Relaxed structures from a DFT study of the aqueous oxidation of the Si-Si bond of Si(SiH3)(SnH3)(OH)-SiH3 (a cluster model of SiGeSn) by HO2⁻; 3 further explicit waters, multistep oxidation

They can include metastable forms and fragments. Learned potentials proposed many of the starting structures.

The reactants' complex (17 H, 6 O, 3 Si and 1 Sn atoms, charge -1, singlet), relaxed in B3LYP-D4 in a continuum of water:
27
pbc="F F F"
O -0.842 -0.479 -0.226
Si -0.295 1.034 -0.01
Si -0.919 1.975 2.058
Sn 2.307 1.099 -0.1
Si -1.04 2.514 -1.687
O 0.362 -1.801 2.415
O -0.935 -2.044 1.823
O 0.818 -2.096 -1.509
O -2.831 -0.816 -1.965
O 1.938 -3.174 0.71
H 0.968 -2.346 1.84
H -0.456 3.39 2.131
H -2.399 1.977 2.24
H -0.33 1.248 3.216
H 2.917 0.431 -1.572
H 3.049 0.191 1.165
H 2.97 2.689 0.007
H -2.521 2.69 -1.676
H -0.428 3.859 -1.493
H -0.659 2.037 -3.046
H -0.932 -1.415 1.02
H 0.175 -1.468 -1.06
H 1.466 -1.52 -1.944
H -2.105 -0.686 -1.29
H -3.59 -0.334 -1.605
H 1.567 -2.83 -0.146
H 1.747 -4.125 0.705

The products' complex (17 H, 6 O, 3 Si and 1 Sn atoms, charge -1, singlet), relaxed in B3LYP-D4 in a continuum of water:
27
pbc="F F F"
O -0.687 -0.14 -0.42
Si 0.54 -0.153 0.612
Si 0.5 1.683 2.089
Sn 2.785 -0.175 -0.716
Si 0.513 -3.146 1.582
O 0.55 -1.502 1.588
O -2.897 1.185 0.182
O -1.24 -2.419 -1.693
O -1.793 3.33 -1.272
O -0.289 1.35 -2.613
H -2.948 1.254 1.147
H -0.767 1.744 2.872
H 0.624 2.958 1.33
H 1.63 1.626 3.058
H 3.013 -1.603 -1.661
H 2.889 1.131 -1.845
H 4.207 -0.045 0.258
H -0.878 -3.631 1.407
H 1.035 -3.622 2.885
H 1.358 -3.68 0.486
H -2.072 0.642 0
H -1.047 -1.568 -1.205
H -1.823 -2.914 -1.1
H -2.249 2.685 -0.688
H -1.208 2.754 -1.812
H -0.414 0.762 -1.813
H 0.668 1.495 -2.66

An intermediate (17 H, 6 O, 3 Si and 1 Sn atoms, charge -1, singlet), relaxed in B3LYP-D4 in a continuum of water:
27
pbc="F F F"
O -1.52 0.452 0.971
Si -0.119 -0.468 1.179
Si -0.492 -1.893 3.01
Sn 1.839 1.112 1.817
Si 0.545 -1.659 -0.729
O -0.57 -0.421 -1.867
O -2.001 -0.468 -1.595
O -0.46 -1.109 -4.464
O 0.298 2.109 -1.743
O -1.084 3.031 0.399
H -1.401 1.433 0.835
H -1.586 -2.868 2.736
H -0.877 -1.126 4.228
H 0.736 -2.669 3.33
H 3.11 0.303 2.653
H 2.562 1.839 0.43
H 1.333 2.411 2.833
H 1.524 -2.529 0.109
H 1.591 -1.111 -1.65
H -0.311 -2.787 -1.204
H -2.047 -0.076 -0.691
H -0.744 -2.035 -4.496
H -0.498 -0.869 -3.498
H -0.036 1.167 -1.803
H 1.205 2.022 -1.409
H -0.544 2.791 -0.402
H -0.452 3.421 1.023
